Relaxed structures from a DFT study of the reaction N-H* + Hf(NEtMe)4 → N-Hf(NEtMe)3* + HNEtMe (first ligand exchange) on α-cristobalite SiO2(101) with 4.9 NH2 per nm²

They can include metastable forms and reference structures, such as a clean host or a free molecule. Learned potentials proposed many of the starting structures, and made any amorphous part.

A slab (H24N8O56Si32), relaxed in r2SCAN+rVV10 with the first 40 atoms held:
120
Lattice="12.8567 0 0 -2.0524 12.6918 0 0 0 27.5" pbc="T T F"
H 7.08 2.814 6
H 3.353 5.987 6
H -0.375 9.16 6
H 8.755 12.333 6
H 1.73 0.184 6.474
H 10.859 3.357 6.474
H 7.132 6.53 6.474
H 3.405 9.703 6.474
O 5.86 1.102 7.332
O 2.133 4.275 7.332
O 11.262 7.448 7.332
O 7.535 10.621 7.332
Si 6.589 2.542 7.355
Si 2.862 5.715 7.355
Si -0.866 8.888 7.355
Si 8.264 12.061 7.355
Si 2.254 0.295 7.843
O 9.267 0.518 7.773
Si 11.383 3.467 7.843
O 5.539 3.691 7.773
Si 7.656 6.64 7.843
O 1.812 6.864 7.773
Si 3.929 9.813 7.843
O 10.941 10.037 7.773
O 0 2.816 7.898
O 9.129 5.989 7.898
O 5.402 9.162 7.898
O 1.675 12.335 7.898
Si 5.232 0.017 8.345
O 2.383 1.84 8.29
Si 1.505 3.19 8.345
O 11.512 5.013 8.29
Si 10.634 6.363 8.345
O 7.785 8.186 8.29
Si 6.907 9.536 8.345
O 4.058 11.358 8.29
O 7.806 2.577 8.414
O 4.078 5.75 8.414
O 0.351 8.923 8.414
O 9.481 12.096 8.414
Si 9.103 1.72 8.851
O 10.408 2.673 8.866
Si 5.376 4.892 8.852
O 6.681 5.845 8.865
Si 1.648 8.065 8.852
O 2.953 9.019 8.865
Si 10.778 11.238 8.851
O -0.774 12.192 8.865
O 5.266 0.654 9.824
O 1.539 3.827 9.824
O 10.668 7 9.824
O 6.941 10.172 9.824
O 8.9 1.155 10.352
O 5.172 4.328 10.353
O 1.444 7.5 10.352
O 10.574 10.673 10.352
Si 4.662 0.425 11.297
O 0.157 2.179 11.328
Si 0.935 3.597 11.297
O 9.287 5.351 11.328
Si 10.064 6.77 11.297
O 5.558 8.524 11.328
Si 6.336 9.943 11.297
O 1.831 11.698 11.329
O 3.641 1.627 11.638
O -0.088 4.798 11.638
O 9.042 7.971 11.638
O 5.314 11.144 11.638
Si 9.463 1.326 11.859
Si 5.736 4.499 11.86
Si 2.008 7.671 11.859
Si -1.719 10.845 11.859
O 10.937 0.683 11.983
O 7.209 3.856 11.983
O 3.482 7.028 11.983
O -0.245 10.202 11.983
O 9.572 2.878 12.301
O 5.845 6.052 12.3
O 2.118 9.224 12.299
O -1.609 12.398 12.3
O 5.86 0.447 12.381
Si 12.457 1.088 12.387
O 2.132 3.62 12.382
Si 8.73 4.26 12.387
O 11.262 6.793 12.381
Si 5.002 7.433 12.387
O 7.533 9.965 12.382
Si 1.275 10.605 12.387
Si 3.438 2.752 12.794
Si -0.289 5.924 12.793
Si 8.84 9.097 12.793
Si 5.113 12.27 12.793
O 8.471 0.537 12.87
O 4.744 3.711 12.871
O 1.017 6.883 12.871
O 10.145 10.056 12.87
N -0.185 1.747 13.948
N 8.945 4.92 13.948
N 5.218 8.093 13.947
N 1.491 11.263 13.949
H -0.371 2.74 14.07
H 8.759 5.912 14.07
H 5.029 9.084 14.072
H 1.298 12.253 14.074
N 3.184 2.008 14.307
N -0.542 5.179 14.307
N 8.589 8.353 14.308
N 4.861 11.526 14.307
H 2.21 1.913 14.575
H 11.34 5.081 14.571
H 7.615 8.258 14.575
H 3.886 11.428 14.573
H 12.304 1.23 14.734
H 8.578 4.403 14.734
H 4.86 7.572 14.735
H 1.13 10.741 14.734
H 3.758 2.282 15.088
H 0.026 5.461 15.089
H 9.16 8.637 15.087
H 5.43 11.81 15.088

A slab (C12H56HfN12O56Si32), relaxed in r2SCAN+rVV10 with the first 40 atoms held:
169
Lattice="12.8567 0 0 -2.0524 12.6918 0 0 0 27.5" pbc="T T F"
H 7.08 2.814 6
H 3.353 5.987 6
H -0.375 9.16 6
H 8.755 12.333 6
H 1.73 0.184 6.474
H 10.859 3.357 6.474
H 7.132 6.53 6.474
H 3.405 9.703 6.474
O 5.86 1.102 7.332
O 2.133 4.275 7.332
O 11.262 7.448 7.332
O 7.535 10.621 7.332
Si 6.589 2.542 7.355
Si 2.862 5.715 7.355
Si -0.866 8.888 7.355
Si 8.264 12.061 7.355
Si 2.254 0.295 7.843
O 9.267 0.518 7.773
Si 11.383 3.467 7.843
O 5.539 3.691 7.773
Si 7.656 6.64 7.843
O 1.812 6.864 7.773
Si 3.929 9.813 7.843
O 10.941 10.037 7.773
O 0 2.816 7.898
O 9.129 5.989 7.898
O 5.402 9.162 7.898
O 1.675 12.335 7.898
Si 5.232 0.017 8.345
O 2.383 1.84 8.29
Si 1.505 3.19 8.345
O 11.512 5.013 8.29
Si 10.634 6.363 8.345
O 7.785 8.186 8.29
Si 6.907 9.536 8.345
O 4.058 11.358 8.29
O 7.806 2.577 8.414
O 4.078 5.75 8.414
O 0.351 8.923 8.414
O 9.481 12.096 8.414
Si 5.377 4.894 8.846
Si 1.649 8.066 8.849
Si 9.105 1.72 8.855
O 10.409 2.674 8.865
O 6.681 5.847 8.864
O 2.953 9.02 8.865
Si 10.776 11.236 8.85
O -0.774 12.188 8.865
O 5.259 0.628 9.839
O 1.553 3.82 9.833
O 10.667 6.989 9.831
O 6.928 10.189 9.813
O 5.169 4.32 10.338
O 1.442 7.496 10.345
O 10.556 10.652 10.34
O 8.918 1.164 10.363
Si 4.657 0.381 11.311
O 0.213 2.098 11.263
Si 0.94 3.542 11.296
O 9.267 5.351 11.331
Si 10.059 6.762 11.305
O 5.536 8.54 11.309
Si 6.32 9.955 11.282
O 1.809 11.664 11.338
O 9.048 7.969 11.65
O 5.299 11.155 11.631
O 3.648 1.586 11.675
O -0.095 4.723 11.667
Si 5.727 4.512 11.842
Si -1.732 10.819 11.845
Si 9.451 1.345 11.881
Si 2.002 7.647 11.853
O 10.928 0.716 12.048
O 7.191 3.852 11.984
O 3.482 7.018 11.973
O -0.264 10.158 11.956
O 9.547 2.894 12.33
O 5.857 6.067 12.262
O 2.113 9.195 12.317
O 7.529 9.987 12.346
O -1.594 12.376 12.254
O 5.836 0.416 12.415
Si 12.472 1.068 12.368
O 2.108 3.573 12.421
Si 8.703 4.275 12.404
O 11.262 6.759 12.39
Si 5.003 7.438 12.37
Si 1.249 10.562 12.388
Si 3.443 2.735 12.795
O 4.705 3.751 12.836
Si -0.298 5.877 12.792
O 1 6.844 12.838
Si 8.814 9.105 12.793
Si 5.109 12.258 12.809
O 8.454 0.541 12.873
O 10.126 10.056 12.868
N -0.227 1.803 13.903
N 5.237 8.088 13.929
N 8.898 4.959 13.955
N 1.426 11.198 13.966
H 8.697 5.95 14.071
H 5.023 9.071 14.075
H 0.913 12.051 14.16
H 0.712 1.785 14.289
N 3.186 1.971 14.308
H -0.368 4.139 14.297
N -0.574 5.142 14.344
N 8.479 8.372 14.291
N 4.876 11.508 14.319
H 2.98 6.191 14.422
H 11.273 5.184 14.514
H 7.485 8.274 14.483
H 3.948 1.372 14.604
H 11.972 1.532 14.621
H 10.976 7.951 14.649
H 3.916 11.405 14.625
H 2.049 4.75 14.734
H 4.925 7.547 14.724
H 1.286 10.547 14.728
H 8.548 4.446 14.752
H -0.18 7.939 15.043
H 2.953 2.584 15.079
H 8.985 8.657 15.114
H -1.05 10.227 15.119
H 5.495 11.715 15.086
C 2.68 5.5 15.221
H 2.754 8.473 15.153
C -1.175 8.098 15.478
H 3.595 4.992 15.575
C -1.264 9.55 15.949
C 2.596 8.555 16.232
N 1.975 6.142 16.306
H 10.597 9.808 16.318
H 1.035 1.941 16.441
H 1.581 8.925 16.398
H 10.135 4.195 16.5
N 11.481 7.099 16.518
H 11.405 1.976 16.621
H 9.355 7.019 16.556
H 3.299 9.295 16.628
Hf 0.051 5.647 16.844
H -0.558 9.744 16.761
H 1.926 3.401 16.935
H 3.824 6.912 16.928
C 2.758 7.197 16.923
C 1.04 2.79 17.145
N -0.165 3.585 17.062
C 10.221 7.205 17.214
C 11.531 2.786 17.367
C 10.266 3.622 17.424
H 9.382 2.997 17.562
H 10.069 8.185 17.689
H 10.177 6.469 18.018
H 2.461 7.298 17.971
H 1.183 2.355 18.149
H 11.663 2.266 18.332
H 10.314 4.325 18.258
H -0.472 8.098 18.68
N 0.216 6.151 18.834
H 1.242 4.363 19.248
C -0.08 7.432 19.451
C 0.892 5.26 19.759
H 0.854 7.892 19.824
H 1.772 5.747 20.212
H 10.849 6.902 20.291
H 0.248 4.927 20.585
C -1.074 7.369 20.611
H -1.301 8.375 20.972
H -0.683 6.799 21.455

A slab (C12H56HfN12O56Si32), relaxed in r2SCAN+rVV10 with the first 40 atoms held:
169
Lattice="12.8567 0 0 -2.0524 12.6918 0 0 0 27.5" pbc="T T F"
H 7.08 2.814 6
H 3.353 5.987 6
H -0.375 9.16 6
H 8.755 12.333 6
H 1.73 0.184 6.474
H 10.859 3.357 6.474
H 7.132 6.53 6.474
H 3.405 9.703 6.474
O 5.86 1.102 7.332
O 2.133 4.275 7.332
O 11.262 7.448 7.332
O 7.535 10.621 7.332
Si 6.589 2.542 7.355
Si 2.862 5.715 7.355
Si -0.866 8.888 7.355
Si 8.264 12.061 7.355
Si 2.254 0.295 7.843
O 9.267 0.518 7.773
Si 11.383 3.467 7.843
O 5.539 3.691 7.773
Si 7.656 6.64 7.843
O 1.812 6.864 7.773
Si 3.929 9.813 7.843
O 10.941 10.037 7.773
O 0 2.816 7.898
O 9.129 5.989 7.898
O 5.402 9.162 7.898
O 1.675 12.335 7.898
Si 5.232 0.017 8.345
O 2.383 1.84 8.29
Si 1.505 3.19 8.345
O 11.512 5.013 8.29
Si 10.634 6.363 8.345
O 7.785 8.186 8.29
Si 6.907 9.536 8.345
O 4.058 11.358 8.29
O 7.806 2.577 8.414
O 4.078 5.75 8.414
O 0.351 8.923 8.414
O 9.481 12.096 8.414
Si 5.377 4.894 8.846
Si 1.649 8.066 8.849
Si 10.776 11.236 8.849
Si 9.106 1.72 8.855
O 10.409 2.675 8.864
O 6.681 5.847 8.864
O 2.953 9.02 8.866
O -0.773 12.188 8.865
O 5.259 0.626 9.84
O 1.549 3.82 9.833
O 10.666 6.991 9.83
O 6.931 10.188 9.813
O 5.169 4.321 10.338
O 1.441 7.497 10.345
O 10.552 10.651 10.337
O 8.926 1.164 10.364
Si 4.653 0.379 11.31
O 0.211 2.106 11.279
Si 0.94 3.549 11.3
O 9.265 5.356 11.33
Si 10.056 6.768 11.303
O 5.53 8.543 11.305
Si 6.317 9.956 11.28
O 1.804 11.664 11.338
O 9.045 7.976 11.646
O 5.3 11.161 11.624
O 3.643 1.585 11.672
O -0.093 4.731 11.672
Si 5.727 4.515 11.842
Si -1.734 10.818 11.84
Si 9.455 1.346 11.884
Si 2 7.649 11.854
O -0.268 10.154 11.949
O 7.192 3.857 11.984
O 3.479 7.017 11.973
O 10.931 0.717 12.063
O -1.59 12.376 12.248
O 9.549 2.896 12.329
O 5.856 6.07 12.261
O 2.114 9.198 12.316
O 5.83 0.413 12.418
Si 12.477 1.068 12.378
O 2.114 3.58 12.419
Si 8.705 4.277 12.402
O 11.259 6.77 12.388
Si 5 7.441 12.368
O 7.52 9.985 12.352
Si 1.242 10.559 12.385
Si 3.445 2.735 12.792
O 4.706 3.752 12.836
Si -0.303 5.887 12.795
O 0.997 6.852 12.841
Si 8.81 9.108 12.793
Si 5.107 12.259 12.806
O 8.451 0.544 12.872
O 10.121 10.063 12.864
N -0.214 1.785 13.922
N 5.235 8.092 13.926
N 8.906 4.961 13.953
N 1.406 11.192 13.968
H 8.679 5.946 14.073
H 5.013 9.074 14.07
H 0.854 12.02 14.166
H 0.732 1.787 14.294
N 3.195 1.959 14.3
H -0.371 4.162 14.319
N -0.592 5.161 14.347
N 8.48 8.38 14.292
N 4.874 11.506 14.314
H 2.974 6.15 14.395
H 3.918 1.286 14.533
H 11.251 5.189 14.5
H 7.489 8.292 14.501
H 12.006 1.474 14.643
H 11.036 8.053 14.623
H 3.917 11.42 14.633
H 1.998 4.743 14.735
H 4.923 7.55 14.72
H 1.278 10.528 14.721
H 8.588 4.434 14.754
H -0.123 8.101 15.025
H 3.073 2.568 15.099
H 2.756 8.485 15.14
H 9.015 8.623 15.109
H -1.124 10.361 15.125
H 5.512 11.678 15.073
C 2.657 5.48 15.205
C -1.124 8.219 15.458
H 3.558 4.947 15.559
C -1.273 9.66 15.949
H 10.727 2.687 16.125
C 2.664 8.558 16.227
N 1.984 6.164 16.285
H 9.479 6.816 16.353
H 10.591 9.858 16.36
N 11.569 7.215 16.492
H 1.672 8.956 16.455
H 10.377 4.336 16.645
H 3.41 9.272 16.591
H 0.132 1.741 16.712
H 2.137 3.31 16.734
H -0.549 9.877 16.741
H 3.882 6.87 16.831
C 10.939 3.433 16.913
Hf 0.061 5.703 16.865
C 2.826 7.184 16.886
N -0.508 3.719 17.041
C 10.247 7.152 17.071
C 0.242 2.557 17.449
H 9.907 8.115 17.483
C 1.718 2.864 17.638
H 10.503 3.047 17.849
H 2.279 1.957 17.869
H 10.242 6.447 17.909
H 2.599 7.273 17.952
H -0.165 2.148 18.392
H 1.876 3.58 18.447
H 0.49 8.102 18.462
N 0.139 6.094 18.884
C 0.346 7.461 19.339
H -0.043 4.143 19.614
H 11.124 8.003 19.614
H 1.279 7.524 19.928
C 0.089 5.158 19.987
C -0.795 8.05 20.169
H -0.588 9.096 20.405
H 1.012 5.185 20.59
H -0.744 5.357 20.675
H -0.928 7.521 21.113

A slab (C12H56HfN12O56Si32), relaxed in r2SCAN+rVV10 with the first 40 atoms held:
169
Lattice="12.8567 0 0 -2.0524 12.6918 0 0 0 27.5" pbc="T T F"
H 7.08 2.814 6
H 3.353 5.987 6
H -0.375 9.16 6
H 8.755 12.333 6
H 1.73 0.184 6.474
H 10.859 3.357 6.474
H 7.132 6.53 6.474
H 3.405 9.703 6.474
O 5.86 1.102 7.332
O 2.133 4.275 7.332
O 11.262 7.448 7.332
O 7.535 10.621 7.332
Si 6.589 2.542 7.355
Si 2.862 5.715 7.355
Si -0.866 8.888 7.355
Si 8.264 12.061 7.355
Si 2.254 0.295 7.843
O 9.267 0.518 7.773
Si 11.383 3.467 7.843
O 5.539 3.691 7.773
Si 7.656 6.64 7.843
O 1.812 6.864 7.773
Si 3.929 9.813 7.843
O 10.941 10.037 7.773
O 0 2.816 7.898
O 9.129 5.989 7.898
O 5.402 9.162 7.898
O 1.675 12.335 7.898
Si 5.232 0.017 8.345
O 2.383 1.84 8.29
Si 1.505 3.19 8.345
O 11.512 5.013 8.29
Si 10.634 6.363 8.345
O 7.785 8.186 8.29
Si 6.907 9.536 8.345
O 4.058 11.358 8.29
O 7.806 2.577 8.414
O 4.078 5.75 8.414
O 0.351 8.923 8.414
O 9.481 12.096 8.414
Si 1.65 8.068 8.848
Si 10.779 11.236 8.849
Si 9.104 1.721 8.853
O 10.409 2.673 8.865
Si 5.377 4.892 8.852
O 6.681 5.846 8.865
O 2.954 9.021 8.864
O -0.776 12.194 8.865
O 5.263 0.647 9.826
O 1.522 3.807 9.837
O 10.667 6.997 9.827
O 6.931 10.197 9.81
O 1.454 7.503 10.348
O 10.587 10.64 10.339
O 8.903 1.173 10.36
O 5.183 4.324 10.353
Si 4.645 0.442 11.298
Si 0.93 3.607 11.32
Si 10.054 6.795 11.3
O 5.549 8.548 11.305
Si 6.316 9.973 11.278
O 1.777 11.737 11.342
O 0.106 2.217 11.393
O 9.296 5.367 11.358
O 3.644 1.667 11.616
O 9.028 7.997 11.62
O 5.29 11.171 11.617
O -0.056 4.839 11.668
Si 2.026 7.708 11.847
Si -1.715 10.823 11.847
Si 9.454 1.338 11.872
Si 5.742 4.513 11.861
O 10.926 0.689 12.002
O 7.216 3.873 12.004
O 3.488 7.046 11.989
O -0.246 10.176 12.015
O -1.586 12.39 12.228
O 9.576 2.889 12.33
O 5.855 6.072 12.274
O 2.153 9.264 12.26
O 7.523 10.015 12.346
O 5.835 0.455 12.39
Si 12.456 1.053 12.397
O 2.126 3.623 12.406
Si 8.735 4.275 12.415
O 11.258 6.849 12.385
Si 5.016 7.454 12.375
Si 1.273 10.618 12.399
Si 3.448 2.764 12.798
Si -0.284 5.996 12.783
Si 8.808 9.125 12.775
Si 5.094 12.28 12.792
O 8.449 0.552 12.869
O 4.742 3.738 12.874
O 1.008 6.961 12.862
O 10.123 10.074 12.861
N 5.269 8.112 13.927
N -0.135 1.545 14.015
N 8.96 4.942 13.973
N 1.508 11.248 13.964
H 8.748 5.932 14.091
H 5.052 9.097 14.062
H 1.327 12.235 14.123
N 3.217 1.991 14.3
N -0.58 5.306 14.345
H 2.781 5.689 14.304
N 8.49 8.37 14.266
N 4.859 11.519 14.297
H 12.181 2.309 14.397
H 11.271 5.139 14.448
H -0.128 4.404 14.473
H 7.496 8.263 14.46
H 2.248 1.899 14.588
H 3.89 11.405 14.575
H 12.716 0.791 14.69
H 4.931 7.582 14.718
H 11.056 8.137 14.651
H 8.617 4.424 14.77
H 1.221 10.7 14.763
H 3.801 2.264 15.076
H 8.993 8.66 15.089
H 5.441 11.781 15.077
H -0.135 8.22 15.153
H -1.12 10.462 15.162
H 2.032 4.414 15.262
C 2.616 5.339 15.334
H 2.729 8.043 15.251
H 10.331 2.791 15.37
C -1.165 8.33 15.527
H 3.6 5.057 15.749
C -1.364 9.778 15.978
N 1.948 6.32 16.162
C 2.706 7.545 16.24
H 10.458 9.981 16.264
C 10.341 2.546 16.435
H 9.377 7.017 16.465
H 3.76 7.312 16.485
H 10.823 1.573 16.557
N 11.484 7.329 16.562
H 0.262 1.817 16.815
H 9.304 2.438 16.764
Hf 0.05 5.879 16.809
H -0.735 10.01 16.842
N -0.406 3.84 16.91
H 10.507 4.572 17.086
H 1.131 8.76 17.11
H 1.5 3.013 17.173
C 11.053 3.629 17.246
C 10.172 7.319 17.166
C 0.449 2.762 17.348
C 2.183 8.518 17.282
H 2.755 9.448 17.254
H 9.887 8.294 17.589
H 10.156 6.614 18.001
H 10.944 3.399 18.322
H 2.254 8.091 18.283
H 0.337 2.547 18.424
N 0.232 6.251 18.823
H 1.685 4.73 18.868
H -0.819 8.023 18.99
C 1.159 5.405 19.55
C -0.279 7.33 19.64
H 1.932 6.007 20.059
H 0.562 7.899 20.077
H 0.68 4.777 20.314
H 10.812 6.317 20.386
C 11.66 6.883 20.778
H 11.275 7.747 21.325
H -0.672 6.247 21.494

A slab (C12H56HfN12O56Si32), relaxed in r2SCAN+rVV10 with the first 40 atoms held:
169
Lattice="12.8567 0 0 -2.0524 12.6918 0 0 0 27.5" pbc="T T F"
H 7.08 2.814 6
H 3.353 5.987 6
H -0.375 9.16 6
H 8.755 12.333 6
H 1.73 0.184 6.474
H 10.859 3.357 6.474
H 7.132 6.53 6.474
H 3.405 9.703 6.474
O 5.86 1.102 7.332
O 2.133 4.275 7.332
O 11.262 7.448 7.332
O 7.535 10.621 7.332
Si 6.589 2.542 7.355
Si 2.862 5.715 7.355
Si -0.866 8.888 7.355
Si 8.264 12.061 7.355
Si 2.254 0.294 7.843
O 9.266 0.518 7.774
Si 11.383 3.467 7.843
O 5.539 3.691 7.774
Si 7.656 6.64 7.843
O 1.812 6.864 7.774
Si 3.929 9.813 7.843
O 10.942 10.037 7.774
O 0 2.816 7.898
O 9.129 5.989 7.898
O 5.402 9.162 7.898
O 1.675 12.335 7.898
Si 5.232 0.017 8.345
O 2.383 1.84 8.29
Si 1.505 3.19 8.345
O 11.512 5.013 8.29
Si 10.634 6.363 8.345
O 7.785 8.186 8.29
Si 6.907 9.536 8.345
O 4.058 11.358 8.29
O 7.806 2.577 8.414
O 4.078 5.75 8.414
O 0.351 8.923 8.414
O 9.48 12.096 8.414
Si 10.778 11.239 8.85
Si 9.103 1.719 8.852
O 10.408 2.672 8.866
Si 5.375 4.892 8.851
O 6.681 5.845 8.866
Si 1.649 8.066 8.855
O 2.954 9.019 8.865
O -0.773 12.192 8.866
O 5.253 0.649 9.828
O 1.554 3.822 9.822
O 10.659 7.002 9.822
O 6.944 10.179 9.822
O 8.898 1.155 10.353
O 5.169 4.323 10.35
O 1.452 7.512 10.362
O 10.573 10.677 10.35
Si 4.652 0.426 11.304
O 0.145 2.193 11.33
Si 0.93 3.607 11.288
O 9.279 5.36 11.339
Si 10.059 6.779 11.297
O 5.543 8.53 11.299
Si 6.328 9.946 11.289
O 1.822 11.699 11.349
O -0.089 4.822 11.584
O 9.037 7.982 11.638
O 5.307 11.148 11.632
O 3.633 1.63 11.651
Si 9.457 1.328 11.862
Si 5.729 4.502 11.857
Si 1.998 7.677 11.878
Si -1.729 10.861 11.858
O 10.932 0.689 11.991
O 7.201 3.858 11.989
O 3.477 7.049 12.019
O -0.261 10.209 12.001
O 9.565 2.882 12.299
O 5.841 6.057 12.285
O 2.093 9.226 12.337
O -1.611 12.414 12.293
O 5.854 0.45 12.385
Si 12.452 1.101 12.391
O 2.12 3.632 12.383
Si 8.722 4.263 12.391
O 11.264 6.809 12.372
Si 5.012 7.446 12.379
O 7.516 9.96 12.385
Si 1.258 10.615 12.413
Si 3.425 2.763 12.799
Si -0.299 5.911 12.772
Si 8.831 9.104 12.795
Si 5.107 12.27 12.793
O 8.464 0.538 12.871
O 4.732 3.723 12.872
O 1.004 6.872 12.877
O 10.124 10.082 12.865
N 5.291 8.111 13.925
N -0.188 1.76 13.952
N 8.945 4.912 13.955
N 1.468 11.28 13.971
H -0.365 2.756 14.069
H 8.771 5.905 14.091
H 5.088 9.098 14.064
H 1.296 12.276 14.087
N -0.599 5.082 14.231
N 3.169 2.034 14.32
N 8.608 8.358 14.313
N 4.855 11.518 14.304
H 11.26 4.938 14.384
H -1.053 9.218 14.483
H 2.194 1.928 14.582
H 2.94 6.312 14.58
H 7.636 8.244 14.581
H 3.881 11.421 14.573
H 12.295 1.247 14.738
H 8.595 4.39 14.745
H 4.975 7.581 14.724
H 1.087 10.772 14.757
H 3.736 2.316 15.104
H -0.174 5.381 15.101
H 9.173 8.665 15.09
H 5.427 11.795 15.085
H -1.121 7.622 15.205
H 0.403 8.502 15.183
C -0.676 8.616 15.31
H 2.75 8.592 15.318
H 4.618 4.73 15.394
H 2.123 5.046 15.455
C 2.8 5.896 15.587
C 4.133 5.379 16.127
H 10.208 6.467 16.315
C 2.777 8.203 16.348
H 10.838 4.054 16.43
H 4.826 6.194 16.357
N 2.168 6.887 16.445
H 0.384 3.362 16.568
C -1.032 9.238 16.648
H 3.826 8.218 16.682
H 10.726 9.35 16.715
H -0.637 10.27 16.697
H 2.242 8.922 16.983
H 3.982 4.819 17.055
H 8.985 5.535 17.182
C 10.02 5.882 17.217
C 10.969 4.702 17.313
N -0.5 5.099 17.426
C 0.38 3.942 17.504
H 1.419 4.25 17.694
Hf 0.605 6.783 17.742
N -0.563 8.469 17.783
H 10.131 6.545 18.078
H 10.695 4.078 18.18
H 0.094 3.268 18.324
C -1.016 9.062 19.027
H 3.328 7.177 19.1
H 10.741 9.103 19.075
H -0.651 10.094 19.144
N 1.4 6.598 19.608
H -0.662 8.489 19.885
C 2.743 6.983 20.006
H -0.334 5.651 20.312
H 2.339 9.072 20.401
H 3.236 6.14 20.518
C 0.622 6.027 20.69
C 2.794 8.217 20.906
H 1.146 5.181 21.16
H 3.827 8.471 21.155
H 0.392 6.75 21.486
H 2.259 8.053 21.843

A slab (C9H47HfN11O56Si32), relaxed in r2SCAN+rVV10 with the first 40 atoms held:
156
Lattice="12.8567 0 0 -2.0524 12.6918 0 0 0 27.5" pbc="T T F"
H 7.08 2.814 6
H 3.353 5.987 6
H -0.375 9.16 6
H 8.755 12.333 6
H 1.73 0.184 6.474
H 10.859 3.357 6.474
H 7.132 6.53 6.474
H 3.405 9.703 6.474
O 5.86 1.102 7.332
O 2.133 4.275 7.332
O 11.262 7.448 7.332
O 7.535 10.621 7.332
Si 6.589 2.542 7.355
Si 2.862 5.715 7.355
Si -0.866 8.888 7.355
Si 8.264 12.061 7.355
Si 2.254 0.295 7.843
O 9.267 0.518 7.773
Si 11.383 3.467 7.843
O 5.539 3.691 7.773
Si 7.656 6.64 7.843
O 1.812 6.864 7.773
Si 3.929 9.813 7.843
O 10.941 10.037 7.773
O 0 2.816 7.898
O 9.129 5.989 7.898
O 5.402 9.162 7.898
O 1.675 12.335 7.898
Si 5.232 0.017 8.345
O 2.383 1.84 8.29
Si 1.505 3.19 8.345
O 11.512 5.013 8.29
Si 10.634 6.363 8.345
O 7.785 8.186 8.29
Si 6.907 9.536 8.345
O 4.058 11.358 8.29
O 7.806 2.577 8.414
O 4.078 5.75 8.414
O 0.351 8.923 8.414
O 9.481 12.096 8.414
Si 9.104 1.72 8.853
O 10.408 2.673 8.866
Si 5.376 4.893 8.85
O 6.682 5.845 8.866
Si 1.648 8.065 8.852
O 2.954 9.019 8.865
Si 10.778 11.238 8.852
O -0.774 12.192 8.866
O 5.265 0.644 9.828
O 1.539 3.823 9.826
O 10.658 7.009 9.818
O 6.942 10.18 9.821
O 8.906 1.159 10.356
O 5.17 4.329 10.351
O 1.444 7.504 10.354
O 10.576 10.672 10.353
Si 4.657 0.411 11.299
O 0.155 2.177 11.332
Si 0.934 3.597 11.3
O 9.307 5.351 11.339
Si 10.07 6.779 11.296
O 5.565 8.516 11.306
Si 6.333 9.941 11.289
O 1.825 11.686 11.338
O 3.632 1.612 11.633
O -0.084 4.796 11.649
O 9.032 7.968 11.642
O 5.304 11.136 11.636
Si 9.461 1.326 11.868
Si 5.735 4.497 11.857
Si 2.003 7.669 11.864
Si -1.724 10.842 11.862
O 10.936 0.688 12.004
O 7.213 3.864 11.978
O 3.484 7.038 11.983
O -0.254 10.195 12
O 9.566 2.877 12.318
O 5.834 6.046 12.312
O 2.11 9.219 12.318
O -1.611 12.394 12.303
O 5.852 0.438 12.386
Si 12.461 1.087 12.394
O 2.133 3.61 12.386
Si 8.731 4.265 12.392
O 11.285 6.83 12.355
Si 5.008 7.439 12.38
O 7.526 9.967 12.378
Si 1.267 10.599 12.402
Si 3.438 2.736 12.789
Si -0.298 5.922 12.808
Si 8.829 9.096 12.794
Si 5.107 12.261 12.793
O 8.464 0.529 12.868
O 4.747 3.693 12.862
O 1.022 6.872 12.874
O 10.131 10.06 12.87
N 5.245 8.117 13.929
N -0.156 1.744 13.954
N 8.94 4.926 13.952
H 5.058 9.111 14.048
N 1.484 11.258 13.963
H -0.318 2.739 14.083
H 8.776 5.922 14.078
H 1.302 12.251 14.088
N 3.19 1.996 14.306
H 11.251 4.981 14.341
N -0.613 5.243 14.325
H 3.109 6.018 14.346
N 8.572 8.351 14.308
N 4.859 11.513 14.306
H 7.592 8.24 14.549
H 2.218 1.886 14.577
H 3.886 11.413 14.575
H 8.582 4.415 14.746
H 4.898 7.607 14.727
H 11.363 7.873 14.747
H 1.121 10.738 14.75
H 12.353 1.233 14.753
H 2.398 4.573 15.013
H 3.769 2.257 15.089
H 9.111 8.662 15.101
H 5.432 11.79 15.088
H -1.218 9.541 15.231
H 4.87 4.586 15.255
C 2.916 5.504 15.298
H 0.106 8.375 15.295
H 2.674 8.207 15.496
C -0.968 8.504 15.465
H 10.808 3.262 15.641
C 4.242 5.133 15.96
N 2.018 6.298 16.13
Hf 0.16 5.515 16.221
H 4.798 6.019 16.276
C 2.5 7.63 16.42
C 10.686 3.314 16.724
H 4.086 4.518 16.849
C 11.5 8.166 16.895
H 9.838 2.68 16.99
H 10.422 4.343 16.992
H 3.439 7.624 16.989
H 1.765 8.168 17.023
H 10.407 8.281 17.012
H 12.202 1.837 17.117
N 0.211 3.748 17.256
N -0.961 6.832 17.308
H 1.706 2.259 17.474
C 11.941 2.857 17.45
H -0.912 8.906 17.584
H 2.226 3.923 17.815
C 1.395 3.224 17.907
H 11.726 2.765 18.529
H 10.339 6.6 18.729
C 11.437 6.553 18.656
H 1.221 3.053 18.981
H 11.754 5.558 18.975
H -1.019 7.281 19.376
